Relaxed crystal structures

Zn3In2Te6 (C2), relaxed in r2SCAN+rVV10:
{"group": "C2", "cell": {"a": 13.71, "b": 6.125, "c": 8.694, "beta": 108.05}, "sites": [["Zn", "2b", 0, 0, 0.5], ["Zn", "4c", 0.3373, 0.0322, 0.6698], ["In", "4c", 0.3368, 0.0435, 0.1659], ["Te", "4c", 0.1499, 0.2667, 0.0845], ["Te", "4c", 0.5092, 0.3075, 0.2384], ["Te", "4c", 0.8351, 0.2661, 0.4258]]}

Zn3Te2Se (Imm2), relaxed in r2SCAN+rVV10:
{"group": "Imm2", "cell": {"a": 4.203, "b": 12.6, "c": 5.918}, "sites": [["Se", "2a", 0, 0, 0], ["Te", "4d", 0, 0.3348, 0.0038], ["Zn", "4d", 0, 0.1578, 0.2412], ["Zn", "2b", 0, 0.5, 0.2745]]}
